Relaxed structures from a DFT study of these cases:
- HfCl4 adsorbed on a full inhibitor layer of 1,2-ethanedithiol (bound by ethanedithiol + NH2* → C2H5S2* + NH3; 3.4 per nm²) on amorphous Si3N4 with 4.3 NH2 and 4.3 NH per nm²
- the reaction [C2H4S2]H* + HfCl4 → [C2H4S2]HfCl3* + HCl at a full inhibitor layer of 1,2-ethanedithiol (bound by ethanedithiol + NH2* → C2H5S2* + NH3; 3.4 per nm²) on amorphous Si3N4 with 4.3 NH2 and 4.3 NH per nm²
- the reaction N-H* + HfCl4 → N-HfCl3* + HCl at a full inhibitor layer of 1,2-ethanedithiol (bound by ethanedithiol + NH2* → C2H5S2* + NH3; 3.4 per nm²) on amorphous Si3N4 with 4.3 NH2 and 4.3 NH per nm²
- HfCl4 adsorbed on a full inhibitor layer of 1,2-ethanedithiol (bound by ethanedithiol + NH2* → C2H5S2* + NH3; 3.4 per nm²), less one molecule per cell, on amorphous Si3N4 with 4.3 NH2 and 4.3 NH per nm²
- the reaction [C2H4S2]H* + HfCl4 → [C2H4S2]HfCl3* + HCl at a full inhibitor layer of 1,2-ethanedithiol (bound by ethanedithiol + NH2* → C2H5S2* + NH3; 3.4 per nm²), less one molecule per cell, on amorphous Si3N4 with 4.3 NH2 and 4.3 NH per nm²
- the reaction N-H* + HfCl4 → N-HfCl3* + HCl at a full inhibitor layer of 1,2-ethanedithiol (bound by ethanedithiol + NH2* → C2H5S2* + NH3; 3.4 per nm²), less one molecule per cell, on amorphous Si3N4 with 4.3 NH2 and 4.3 NH per nm²

They can include metastable forms and reference structures, such as a clean host or a free molecule. Learned potentials proposed many of the starting structures, and made any amorphous part.

A slab (C6Cl4H37HfN43S6Si31), relaxed in r2SCAN+rVV10 with the first 39 atoms held:
128
Lattice="10.7284 0 0 0.5929 10.8538 0 0 0 27.5" pbc="T T F"
H 2.188 4.547 6
H 5.754 2.33 6.18
H 10.494 4.261 6.169
H 3.997 7.335 6.398
H 6.981 8.052 6.417
H 3.483 2.948 6.589
H 6.258 10.457 6.727
H 5.228 4.859 6.786
Si 1.007 4.577 6.898
H 1.956 8.568 7.009
H 10.335 1.802 7.178
N 3.734 6.919 7.282
Si 5.192 1.868 7.478
N 3.711 2.662 7.536
N 8.811 6.255 7.483
H 2.967 10.382 7.474
N 5.474 0.144 7.553
H 8.732 0.884 7.605
H 11.187 8.916 7.608
N 0.959 6.191 7.706
Si 7.428 7.49 7.714
N 8.138 0.096 7.828
Si 4.791 5.75 7.882
Si 2.231 7.385 7.867
N 10.335 8.554 8.019
N 1.193 3.546 8.275
Si 10.277 6.88 8.401
N 3.258 10.443 8.433
Si 10.619 2.415 8.501
N 6.178 6.616 8.522
Si 6.697 0.455 8.707
N 6.376 2.136 8.839
Si 2.889 3.427 8.774
Si 9.291 9.658 8.783
Si 8.696 4.95 8.914
N 7.897 8.588 8.904
N 9.094 3.269 8.985
N 3.942 4.813 9.137
N 2.371 7.853 9.543
Si 2.256 0.8 9.616
N 0.537 1.14 9.564
Si 3.472 9.264 9.649
Si 7.498 3.029 9.834
N 9.796 5.961 9.776
N 7.274 4.74 9.891
N 3.072 2.263 10
N 4.979 8.659 10.033
Si 6.643 8.919 10.039
Si 6.423 6.196 10.215
N 7.103 10.534 10.338
N 9.649 10.518 10.315
Si 3.921 5.083 10.825
N 3.394 10.576 10.839
Si 10.523 0.266 10.898
Si 1.967 7.056 11.09
N 7.022 7.591 11.104
N 5.007 6.275 11.223
N 2.293 5.327 11.272
Si 10.038 5.771 11.434
N 7.792 2.464 11.451
Si 8.418 10.341 11.512
Si 3.653 2.432 11.627
N 4.612 3.785 11.617
Si 4.723 7.925 11.627
N 11.103 7.087 11.689
N 0.982 9.711 11.651
N 10.514 4.121 11.777
N 3.045 7.971 12.116
N 4.745 1.255 12.228
N 10.463 1.369 12.268
Si 9.416 2.799 12.264
Si 1.422 4.235 12.35
N 8.955 8.861 12.334
Si 4.403 10.689 12.255
Si 10.63 8.581 12.407
H 5.081 3.992 12.497
N 8.75 6.043 12.519
Si 6.459 1.783 12.553
N 2.192 2.667 12.578
Si 7.913 7.511 12.555
N 5.292 9.261 12.616
N 7.378 0.389 12.894
Si 2.15 9.288 12.872
Si 1.244 1.363 13.214
H 8.571 5.294 13.181
N 2.965 10.774 13.41
H 5.35 9.101 13.62
H 7.852 10.708 13.75
N 6.218 2.932 13.78
N 9.033 3.324 13.863
N 0.842 8.749 13.871
H 6.891 3.646 14.001
S 1.269 5.1 14.296
H 9.268 0.787 14.419
H 9.836 3.66 14.391
H 3.557 5.855 14.386
S 6.849 7.52 14.421
H 8.476 2.722 14.452
H 5.554 2.763 14.524
H 3.444 4.079 14.464
H 0.97 7.992 14.532
C 3.024 5.015 14.831
H 9.855 6.86 14.907
H 7.851 5.417 15.152
S 0.656 1.502 15.318
Cl 3.591 8.338 15.254
C 9.746 0.636 15.383
C 7.837 6.44 15.53
H 10.53 10.427 15.509
Cl 3.771 1.778 15.597
C 9.24 6.937 15.804
Hf 3.176 10.567 15.988
H 9.245 7.977 16.134
C 3.086 5.056 16.344
H 7.253 6.433 16.45
S 7.211 0.602 16.49
C 8.935 1.204 16.531
H 8.866 2.294 16.484
H 2.591 5.939 16.749
H 5.034 6.331 16.674
H 2.608 4.173 16.77
S 4.811 5.028 16.92
S 10.086 5.885 17.026
H 8.031 10.265 17.07
H 9.38 0.957 17.494
Cl 1.484 9.987 17.532
Cl 4.825 10.207 17.641
H 9.355 6.278 18.084

A slab (C6Cl4H37HfN43S6Si31), relaxed in r2SCAN+rVV10 with the first 39 atoms held:
128
Lattice="10.7284 0 0 0.5929 10.8538 0 0 0 27.5" pbc="T T F"
H 2.188 4.547 6
H 5.754 2.33 6.18
H 10.494 4.261 6.169
H 3.997 7.335 6.398
H 6.981 8.052 6.417
H 3.483 2.948 6.589
H 6.258 10.457 6.727
H 5.228 4.859 6.786
Si 1.007 4.577 6.898
H 1.956 8.568 7.009
H 10.335 1.802 7.178
N 3.734 6.919 7.282
Si 5.192 1.868 7.478
N 3.711 2.662 7.536
N 8.811 6.255 7.483
H 2.967 10.382 7.474
N 5.474 0.144 7.553
H 8.732 0.884 7.605
H 11.187 8.916 7.608
N 0.959 6.191 7.706
Si 7.428 7.49 7.714
N 8.138 0.096 7.828
Si 4.791 5.75 7.882
Si 2.231 7.385 7.867
N 10.335 8.554 8.019
N 1.193 3.546 8.275
Si 10.277 6.88 8.401
N 3.258 10.443 8.433
Si 10.619 2.415 8.501
N 6.178 6.616 8.522
Si 6.697 0.455 8.707
N 6.376 2.136 8.839
Si 2.889 3.427 8.774
Si 9.291 9.658 8.783
Si 8.696 4.95 8.914
N 7.897 8.588 8.904
N 9.094 3.269 8.985
N 3.942 4.813 9.137
N 2.371 7.853 9.543
Si 2.256 0.8 9.617
N 0.537 1.14 9.567
Si 3.472 9.264 9.648
Si 7.498 3.028 9.834
N 9.803 5.955 9.772
N 7.274 4.739 9.89
N 3.071 2.265 10.004
N 4.976 8.656 10.027
Si 6.64 8.921 10.037
Si 6.423 6.195 10.213
N 7.103 10.534 10.338
N 9.649 10.517 10.317
Si 3.92 5.084 10.823
N 3.397 10.576 10.838
Si 10.522 0.268 10.902
Si 1.97 7.059 11.091
N 7.019 7.592 11.099
N 5.007 6.274 11.225
N 2.297 5.329 11.282
Si 10.047 5.767 11.428
N 7.793 2.461 11.453
Si 8.418 10.339 11.512
Si 3.65 2.433 11.631
N 4.615 3.784 11.616
Si 4.722 7.927 11.623
N 11.106 7.086 11.688
N 0.978 9.712 11.658
N 10.523 4.12 11.784
N 3.046 7.975 12.117
N 4.742 1.255 12.232
N 10.463 1.372 12.273
Si 9.416 2.803 12.269
N 8.955 8.858 12.335
Si 4.398 10.688 12.259
Si 1.424 4.242 12.365
Si 10.63 8.577 12.41
Si 6.457 1.78 12.548
H 5.078 4.017 12.489
N 8.752 6.038 12.495
Si 7.916 7.505 12.541
N 2.194 2.671 12.589
N 5.298 9.266 12.603
N 7.375 0.385 12.896
Si 2.147 9.286 12.876
Si 1.243 1.364 13.219
H 8.565 5.295 13.162
N 2.958 10.774 13.408
H 5.456 9.12 13.597
H 7.843 10.686 13.737
N 6.24 2.897 13.81
N 9.025 3.348 13.858
N 0.84 8.737 13.876
H 6.829 3.696 13.979
S 1.296 5.112 14.324
H 3.596 5.847 14.299
H 9.237 0.882 14.445
H 5.449 2.847 14.437
H 9.828 3.684 14.384
H 3.462 4.072 14.409
S 6.869 7.437 14.403
H 8.443 2.783 14.457
H 0.964 7.96 14.515
C 3.076 5.019 14.783
H 9.095 6.605 14.967
S 0.659 1.512 15.321
Cl 3.645 8.347 15.253
C 9.727 0.69 15.394
C 8.166 6.734 15.522
H 10.481 10.473 15.488
Cl 3.789 1.74 15.588
H 6.74 1.456 15.746
H 7.817 5.749 15.838
Hf 3.147 10.548 16.005
C 3.234 5.075 16.289
H 5.288 6.238 16.36
H 8.736 8.625 16.405
S 7.265 0.601 16.644
C 8.967 1.251 16.58
H 8.938 2.342 16.581
H 2.798 5.98 16.712
C 8.375 7.645 16.716
H 2.761 4.21 16.756
S 4.99 4.989 16.762
H 10.646 7.14 17.221
H 7.442 7.805 17.26
Cl 1.396 9.884 17.446
H 9.435 0.94 17.513
Cl 4.692 10.25 17.749
S 9.52 6.906 17.918

A slab (C6Cl4H37HfN43S6Si31), relaxed in r2SCAN+rVV10 with the first 39 atoms held:
128
Lattice="10.7284 0 0 0.5929 10.8538 0 0 0 27.5" pbc="T T F"
H 2.188 4.547 6
H 5.754 2.33 6.18
H 10.494 4.261 6.169
H 3.997 7.335 6.398
H 6.981 8.052 6.417
H 3.483 2.948 6.589
H 6.258 10.457 6.727
H 5.228 4.859 6.786
Si 1.007 4.577 6.898
H 1.956 8.568 7.009
H 10.335 1.802 7.178
N 3.734 6.919 7.282
Si 5.192 1.868 7.478
N 3.711 2.662 7.536
N 8.811 6.255 7.483
H 2.967 10.382 7.474
N 5.474 0.144 7.553
H 8.732 0.884 7.605
H 11.187 8.916 7.608
N 0.959 6.191 7.706
Si 7.428 7.49 7.714
N 8.138 0.096 7.828
Si 4.791 5.75 7.882
Si 2.231 7.385 7.867
N 10.335 8.554 8.019
N 1.193 3.546 8.275
Si 10.277 6.88 8.401
N 3.258 10.443 8.433
Si 10.619 2.415 8.501
N 6.178 6.616 8.522
Si 6.697 0.455 8.707
N 6.376 2.136 8.839
Si 2.889 3.427 8.774
Si 9.291 9.658 8.783
Si 8.696 4.95 8.914
N 7.897 8.588 8.904
N 9.094 3.269 8.985
N 3.942 4.813 9.137
N 2.371 7.853 9.543
Si 2.258 0.801 9.614
N 0.537 1.136 9.562
Si 3.473 9.263 9.641
Si 7.501 3.028 9.836
N 9.809 5.948 9.77
N 7.273 4.737 9.889
N 3.068 2.267 10.006
N 4.974 8.648 10.016
Si 6.639 8.915 10.038
Si 6.421 6.193 10.211
N 7.102 10.531 10.339
N 9.652 10.5 10.324
Si 3.917 5.094 10.826
N 3.402 10.576 10.831
Si 10.528 0.256 10.895
Si 1.961 7.076 11.098
N 7.035 7.58 11.084
N 5.007 6.283 11.23
N 2.294 5.346 11.287
Si 10.053 5.763 11.428
N 7.802 2.465 11.456
Si 8.414 10.339 11.516
Si 3.658 2.446 11.63
N 4.615 3.798 11.616
Si 4.704 7.933 11.62
N 11.093 7.103 11.677
N 0.997 9.713 11.656
N 10.525 4.116 11.799
N 3.038 7.984 12.14
N 4.752 1.27 12.234
Si 4.427 10.694 12.224
N 10.468 1.365 12.259
Si 9.421 2.794 12.277
Si 1.43 4.261 12.378
Si 10.621 8.59 12.409
N 8.935 8.859 12.36
H 5.095 4.004 12.491
N 8.756 6.027 12.489
Si 7.909 7.486 12.534
Si 6.471 1.795 12.562
N 2.203 2.692 12.592
N 5.295 9.268 12.573
N 7.395 0.399 12.901
Si 2.145 9.299 12.912
Si 1.236 1.389 13.186
H 8.554 5.309 13.174
N 2.989 10.822 13.397
H 5.581 9.13 13.541
H 7.776 10.672 13.704
N 6.226 2.937 13.788
N 9.052 3.259 13.897
N 0.804 8.791 13.871
H 6.913 3.626 14.049
S 1.243 5.151 14.31
H 3.423 6.18 14.336
H 9.85 3.618 14.413
S 6.834 7.321 14.377
H 8.531 2.62 14.482
H 5.527 2.778 14.505
H 3.536 4.41 14.478
H 0.852 8.131 14.638
C 3.007 5.297 14.82
H 9.333 0.603 14.942
H 8.854 8.515 15.017
H 9.371 6.02 15.221
S 0.792 1.597 15.313
Cl 3.365 8.538 15.443
C 8.195 7.807 15.524
Cl 5.968 10.484 15.571
Hf 2.997 0.076 15.702
C 10.063 0.537 15.751
H 10.977 10.355 15.843
Cl 3.799 2.328 15.871
C 8.966 6.612 16.042
C 3.067 5.405 16.333
H 7.708 8.345 16.337
H 8.327 5.966 16.646
H 5.019 6.722 16.619
H 2.542 6.289 16.689
H 2.607 4.533 16.795
H 7.279 0.384 17.011
H 9.194 2.122 16.962
S 4.777 5.442 16.953
S 10.437 7.122 16.989
C 9.56 1.1 17.073
S 8.285 0.069 17.845
H 10.376 1.124 17.797
H 9.815 8.019 17.776
Cl 2.829 10.758 17.91

A slab (C6H37N43S6Si31), relaxed in r2SCAN+rVV10 with the first 39 atoms held:
123
Lattice="10.7284 0 0 0.5929 10.8538 0 0 0 25" pbc="T T F"
H 2.188 4.547 6
H 5.754 2.33 6.18
H 10.494 4.261 6.169
H 3.997 7.335 6.398
H 6.981 8.052 6.418
H 3.483 2.948 6.589
H 6.258 10.457 6.727
H 5.228 4.859 6.786
Si 1.007 4.577 6.898
H 1.956 8.568 7.009
H 10.335 1.802 7.179
N 3.734 6.919 7.282
Si 5.192 1.868 7.478
N 3.711 2.662 7.536
N 8.811 6.255 7.483
H 2.967 10.382 7.474
N 5.474 0.144 7.553
H 8.732 0.884 7.606
H 11.187 8.916 7.608
N 0.959 6.191 7.706
Si 7.428 7.49 7.714
N 8.138 0.096 7.828
Si 4.791 5.75 7.882
Si 2.231 7.385 7.867
N 10.335 8.554 8.019
N 1.193 3.546 8.275
Si 10.277 6.88 8.401
N 3.258 10.443 8.433
Si 10.619 2.415 8.501
N 6.178 6.616 8.522
Si 6.697 0.455 8.707
N 6.376 2.136 8.839
Si 2.889 3.427 8.774
Si 9.291 9.658 8.783
Si 8.696 4.95 8.914
N 7.897 8.588 8.904
N 9.094 3.269 8.985
N 3.942 4.813 9.137
N 2.371 7.853 9.543
Si 2.259 0.797 9.617
N 0.537 1.143 9.566
Si 3.485 9.261 9.631
Si 7.496 3.029 9.84
N 9.803 5.952 9.777
N 7.274 4.741 9.894
N 3.069 2.269 10.008
N 4.981 8.63 10.015
Si 6.64 8.918 10.042
Si 6.424 6.199 10.215
N 7.1 10.532 10.342
N 9.644 10.525 10.317
Si 3.926 5.093 10.822
N 3.429 10.563 10.8
Si 10.523 0.275 10.907
Si 1.967 7.069 11.1
N 7.044 7.585 11.097
N 5.013 6.284 11.245
N 2.303 5.338 11.279
Si 10.043 5.76 11.436
N 7.783 2.466 11.463
Si 8.421 10.336 11.511
Si 3.653 2.447 11.633
N 4.637 3.791 11.61
Si 4.696 7.942 11.624
N 0.966 9.696 11.618
N 11.102 7.077 11.698
N 10.525 4.122 11.815
N 3.034 7.988 12.143
N 4.736 1.264 12.244
N 10.483 1.371 12.282
Si 9.424 2.782 12.284
Si 4.37 10.702 12.254
Si 1.437 4.256 12.371
Si 10.642 8.574 12.413
N 8.959 8.86 12.364
H 5.072 4.037 12.492
N 8.755 6.037 12.521
Si 7.925 7.505 12.54
Si 6.448 1.767 12.552
N 2.22 2.707 12.609
N 5.274 9.278 12.591
N 7.382 0.382 12.895
Si 2.134 9.353 12.851
H 8.54 5.288 13.174
Si 1.274 1.385 13.264
N 2.941 10.818 13.306
H 5.569 9.149 13.554
H 7.898 10.695 13.747
N 6.223 2.808 13.891
N 8.997 3.3 13.878
N 0.859 8.765 13.867
H 6.82 3.591 14.109
H 3.753 5.562 14.208
S 1.366 5.195 14.311
H 8.458 2.641 14.426
H 5.377 2.801 14.439
H 9.836 3.519 14.414
S 6.898 7.478 14.455
H 0.974 8.02 14.544
H 9.491 0.665 14.569
H 3.349 3.868 14.579
C 3.108 4.908 14.805
H 9.072 8.371 15.075
H 9.39 5.863 15.151
S 0.773 1.771 15.309
C 10.03 0.679 15.516
C 8.351 7.715 15.568
H 6.935 1.28 15.742
H 10.948 10.515 15.725
H 5.62 5.649 15.969
C 8.989 6.411 16.003
C 3.306 5.18 16.281
H 7.954 8.263 16.423
H 8.272 5.767 16.515
H 3.083 6.217 16.536
C 9.16 1.227 16.637
H 9.046 2.31 16.574
S 7.494 0.47 16.667
S 5.008 4.769 16.789
H 2.66 4.539 16.882
S 10.434 6.699 17.073
H 9.599 1.01 17.612
H 9.773 7.341 18.053

A slab (C6H37N43S6Si31), relaxed in r2SCAN+rVV10 with the first 39 atoms held:
123
Lattice="10.7284 0 0 0.5929 10.8538 0 0 0 25" pbc="T T F"
H 2.188 4.547 6
H 5.754 2.33 6.18
H 10.494 4.261 6.169
H 3.997 7.335 6.398
H 6.981 8.052 6.418
H 3.483 2.948 6.589
H 6.258 10.457 6.727
H 5.228 4.859 6.786
Si 1.007 4.577 6.898
H 1.956 8.568 7.009
H 10.335 1.802 7.179
N 3.734 6.919 7.282
Si 5.192 1.868 7.478
N 3.711 2.662 7.536
N 8.811 6.255 7.483
H 2.967 10.382 7.474
N 5.474 0.144 7.553
H 8.732 0.884 7.606
H 11.187 8.916 7.608
N 0.959 6.191 7.706
Si 7.428 7.49 7.714
N 8.138 0.096 7.828
Si 4.791 5.75 7.882
Si 2.231 7.385 7.867
N 10.335 8.554 8.019
N 1.193 3.546 8.275
Si 10.277 6.88 8.401
N 3.258 10.443 8.433
Si 10.619 2.415 8.501
N 6.178 6.616 8.522
Si 6.697 0.455 8.707
N 6.376 2.136 8.839
Si 2.889 3.427 8.774
Si 9.291 9.658 8.783
Si 8.696 4.95 8.914
N 7.897 8.588 8.904
N 9.094 3.269 8.985
N 3.942 4.813 9.137
N 2.371 7.853 9.543
Si 2.258 0.798 9.614
N 0.538 1.144 9.565
Si 3.484 9.261 9.633
Si 7.497 3.027 9.844
N 9.799 5.957 9.781
N 7.275 4.74 9.897
N 3.07 2.266 10.004
N 4.983 8.643 10.029
Si 6.644 8.916 10.041
Si 6.422 6.198 10.216
N 7.1 10.53 10.344
N 9.643 10.535 10.315
Si 3.923 5.093 10.822
N 3.424 10.564 10.8
Si 10.524 0.279 10.905
Si 1.963 7.068 11.102
N 7.04 7.587 11.097
N 5.008 6.286 11.235
N 2.298 5.339 11.277
Si 10.031 5.764 11.444
N 7.786 2.458 11.467
Si 8.423 10.343 11.509
Si 3.657 2.45 11.626
N 4.636 3.793 11.604
Si 4.699 7.938 11.63
N 0.965 9.696 11.608
N 11.098 7.077 11.708
N 10.511 4.124 11.822
N 3.035 7.987 12.143
N 4.74 1.263 12.233
Si 4.375 10.705 12.247
N 10.488 1.368 12.287
Si 9.424 2.777 12.294
Si 1.43 4.255 12.366
Si 10.64 8.58 12.414
N 8.956 8.86 12.352
H 5.094 4.018 12.483
N 8.742 6.039 12.535
Si 7.912 7.509 12.546
Si 6.448 1.77 12.557
N 2.221 2.711 12.597
N 5.274 9.273 12.617
Si 2.139 9.359 12.835
N 7.386 0.384 12.906
H 8.53 5.284 13.181
Si 1.285 1.392 13.258
N 2.949 10.82 13.305
H 5.364 9.137 13.62
H 7.803 10.629 13.697
N 6.187 2.855 13.845
N 8.992 3.263 13.901
N 0.874 8.78 13.859
H 6.879 3.517 14.16
S 1.333 5.181 14.306
H 3.703 5.649 14.264
H 8.52 2.55 14.444
H 9.824 3.53 14.427
S 6.803 7.5 14.415
H 5.415 2.755 14.486
H 3.368 3.923 14.537
H 1.012 8.036 14.532
H 9.594 0.523 14.73
H 9.879 6.958 14.727
C 3.077 4.938 14.812
S 0.824 1.823 15.302
H 7.985 5.617 15.428
C 10.218 0.596 15.624
C 7.947 6.693 15.614
C 9.337 7.293 15.611
H 9.306 8.383 15.615
H 11.245 10.468 15.802
H 5.492 5.7 15.965
H 7.238 0.352 16.138
C 3.228 5.136 16.305
H 2.93 6.14 16.611
H 7.457 6.855 16.575
H 9.04 2.085 16.691
C 9.409 1.066 16.819
S 4.946 4.814 16.818
H 2.615 4.419 16.853
S 10.346 6.722 17.011
S 8.595 10.816 17.173
H 10.015 1.059 17.726
H 9.78 7.531 17.925

A slab (C6H37N43S6Si31), relaxed in r2SCAN+rVV10 with the first 39 atoms held:
123
Lattice="10.7284 0 0 0.5929 10.8538 0 0 0 25" pbc="T T F"
H 2.188 4.547 6
H 5.754 2.33 6.18
H 10.494 4.261 6.169
H 3.997 7.335 6.398
H 6.981 8.052 6.418
H 3.483 2.948 6.589
H 6.258 10.457 6.727
H 5.228 4.859 6.786
Si 1.007 4.577 6.898
H 1.956 8.568 7.009
H 10.335 1.802 7.179
N 3.734 6.919 7.282
Si 5.192 1.868 7.478
N 3.711 2.662 7.536
N 8.811 6.255 7.483
H 2.967 10.382 7.474
N 5.474 0.144 7.553
H 8.732 0.884 7.606
H 11.187 8.916 7.608
N 0.959 6.191 7.706
Si 7.428 7.49 7.714
N 8.138 0.096 7.828
Si 4.791 5.75 7.882
Si 2.231 7.385 7.867
N 10.335 8.554 8.019
N 1.193 3.546 8.275
Si 10.277 6.88 8.401
N 3.258 10.443 8.433
Si 10.619 2.415 8.501
N 6.178 6.616 8.522
Si 6.697 0.455 8.707
N 6.376 2.136 8.839
Si 2.889 3.427 8.774
Si 9.291 9.658 8.783
Si 8.696 4.95 8.914
N 7.897 8.588 8.904
N 9.094 3.269 8.985
N 3.942 4.813 9.137
N 2.371 7.853 9.543
Si 2.261 0.796 9.614
N 0.539 1.139 9.556
Si 3.486 9.26 9.629
Si 7.5 3.027 9.844
N 9.797 5.957 9.781
N 7.275 4.74 9.896
N 3.07 2.265 10.003
N 4.983 8.632 10.01
Si 6.641 8.922 10.041
Si 6.424 6.197 10.216
N 7.098 10.535 10.343
N 9.642 10.533 10.315
Si 3.925 5.088 10.826
N 3.428 10.56 10.801
Si 10.522 0.281 10.896
Si 1.966 7.063 11.096
N 7.037 7.591 11.102
N 5.012 6.282 11.24
N 2.298 5.336 11.28
Si 10.033 5.764 11.442
N 7.791 2.464 11.468
Si 8.42 10.355 11.514
Si 3.644 2.45 11.632
N 4.627 3.789 11.611
Si 4.705 7.938 11.618
N 0.963 9.704 11.619
N 11.1 7.079 11.697
N 10.508 4.131 11.827
N 3.039 7.985 12.134
Si 4.378 10.706 12.249
N 4.732 1.272 12.255
N 10.484 1.373 12.263
Si 9.43 2.774 12.297
Si 1.428 4.251 12.371
Si 10.643 8.578 12.406
N 8.964 8.873 12.359
H 5.102 3.994 12.49
N 8.747 6.05 12.531
Si 7.922 7.524 12.544
Si 6.448 1.788 12.564
N 2.201 2.7 12.593
N 5.275 9.278 12.586
Si 2.141 9.345 12.832
N 7.371 0.392 12.905
H 8.536 5.33 13.212
Si 1.259 1.369 13.256
N 2.942 10.814 13.299
H 5.635 9.171 13.529
H 7.812 10.679 13.73
N 6.212 2.934 13.807
N 9.067 3.2 13.935
N 0.886 8.72 13.863
H 7.016 3.456 14.13
H 3.73 5.462 14.135
S 1.336 5.176 14.322
H 9.841 3.664 14.405
H 1.054 7.865 14.388
H 8.748 2.447 14.534
S 6.912 7.51 14.465
H 5.576 2.723 14.564
H 3.295 3.838 14.712
C 3.082 4.902 14.817
H 3.528 1.564 14.91
H 9.247 7.104 15.046
H 8.994 9.619 15.075
S 0.675 1.596 15.311
C 8.41 7.589 15.553
H 4.973 10.011 15.665
H 5.652 5.572 15.841
H 2.589 10.496 15.772
C 8.747 9.016 15.949
C 3.379 1.291 15.954
H 11.086 9.182 16.095
C 2.01 0.662 16.153
C 3.314 5.351 16.244
H 3.156 6.425 16.36
H 8.163 6.989 16.43
S 4.743 0.186 16.453
H 7.907 9.481 16.467
H 3.5 2.191 16.56
S 4.989 4.905 16.808
H 2.634 4.839 16.928
S 10.174 9.081 17.081
H 1.729 0.646 17.207

A slab (C6H37N43S6Si31), relaxed in r2SCAN+rVV10 with the first 39 atoms held:
123
Lattice="10.7284 0 0 0.5929 10.8538 0 0 0 25" pbc="T T F"
H 2.188 4.547 6
H 5.754 2.33 6.18
H 10.494 4.261 6.169
H 3.997 7.335 6.398
H 6.981 8.052 6.418
H 3.483 2.948 6.589
H 6.258 10.457 6.727
H 5.228 4.859 6.786
Si 1.007 4.577 6.898
H 1.956 8.568 7.009
H 10.335 1.802 7.179
N 3.734 6.919 7.282
Si 5.192 1.868 7.478
N 3.711 2.662 7.536
N 8.811 6.255 7.483
H 2.967 10.382 7.474
N 5.474 0.144 7.553
H 8.732 0.884 7.606
H 11.187 8.916 7.608
N 0.959 6.191 7.706
Si 7.428 7.49 7.714
N 8.138 0.096 7.828
Si 4.791 5.75 7.882
Si 2.231 7.385 7.867
N 10.335 8.554 8.019
N 1.193 3.546 8.275
Si 10.277 6.88 8.401
N 3.258 10.443 8.433
Si 10.619 2.415 8.501
N 6.178 6.616 8.522
Si 6.697 0.455 8.707
N 6.376 2.136 8.839
Si 2.889 3.427 8.774
Si 9.291 9.658 8.783
Si 8.696 4.95 8.914
N 7.897 8.588 8.904
N 9.094 3.269 8.985
N 3.942 4.813 9.137
N 2.371 7.853 9.543
Si 2.257 0.797 9.614
N 0.536 1.143 9.566
Si 3.483 9.262 9.634
Si 7.499 3.027 9.843
N 9.799 5.956 9.781
N 7.275 4.74 9.896
N 3.069 2.264 10.001
N 4.983 8.644 10.031
Si 6.644 8.917 10.041
Si 6.421 6.197 10.215
N 7.1 10.531 10.346
N 9.642 10.531 10.318
Si 3.926 5.092 10.822
N 3.42 10.563 10.803
Si 10.523 0.276 10.906
Si 1.964 7.066 11.101
N 7.042 7.585 11.094
N 5.008 6.286 11.235
N 2.3 5.337 11.274
Si 10.033 5.761 11.442
N 7.79 2.457 11.464
Si 8.422 10.34 11.515
Si 3.661 2.449 11.621
N 4.641 3.79 11.596
Si 4.699 7.938 11.631
N 0.962 9.693 11.611
N 11.099 7.072 11.71
N 10.513 4.122 11.821
N 3.035 7.987 12.142
N 4.74 1.262 12.232
N 10.493 1.365 12.289
Si 9.427 2.772 12.295
Si 4.375 10.703 12.25
Si 1.434 4.254 12.363
Si 10.639 8.575 12.416
N 8.955 8.855 12.361
H 5.111 4.003 12.474
N 8.746 6.035 12.536
Si 7.911 7.503 12.544
Si 6.45 1.77 12.557
N 2.225 2.713 12.589
N 5.276 9.272 12.618
Si 2.138 9.356 12.836
N 7.389 0.386 12.909
H 8.526 5.28 13.177
Si 1.291 1.395 13.256
N 2.946 10.816 13.308
H 5.375 9.14 13.621
H 7.841 10.66 13.728
N 6.181 2.885 13.821
N 9 3.246 13.908
N 0.876 8.765 13.861
H 6.922 3.477 14.164
H 3.755 5.273 14.187
S 1.343 5.18 14.309
H 9.83 3.545 14.42
S 6.784 7.458 14.4
H 8.579 2.502 14.456
H 5.445 2.738 14.495
H 1.029 8 14.507
H 3.185 3.721 14.846
H 9.876 6.956 14.779
H 9.67 0.453 14.863
C 3.045 4.802 14.875
S 0.867 1.869 15.296
H 7.988 5.554 15.353
C 7.917 6.62 15.584
C 9.291 7.25 15.65
C 10.36 0.569 15.703
H 9.234 8.339 15.68
H 5.561 5.506 15.837
H 0.733 10.47 15.842
C 3.261 5.322 16.279
H 3.122 6.402 16.335
H 7.396 6.725 16.537
H 9.087 1.929 16.815
S 4.934 4.886 16.855
C 9.624 0.988 16.961
H 2.57 4.853 16.981
S 10.264 6.633 17.059
S 8.94 10.632 17.434
H 9.79 9.615 17.671
H 10.312 1.134 17.795
H 9.491 7.171 18.02
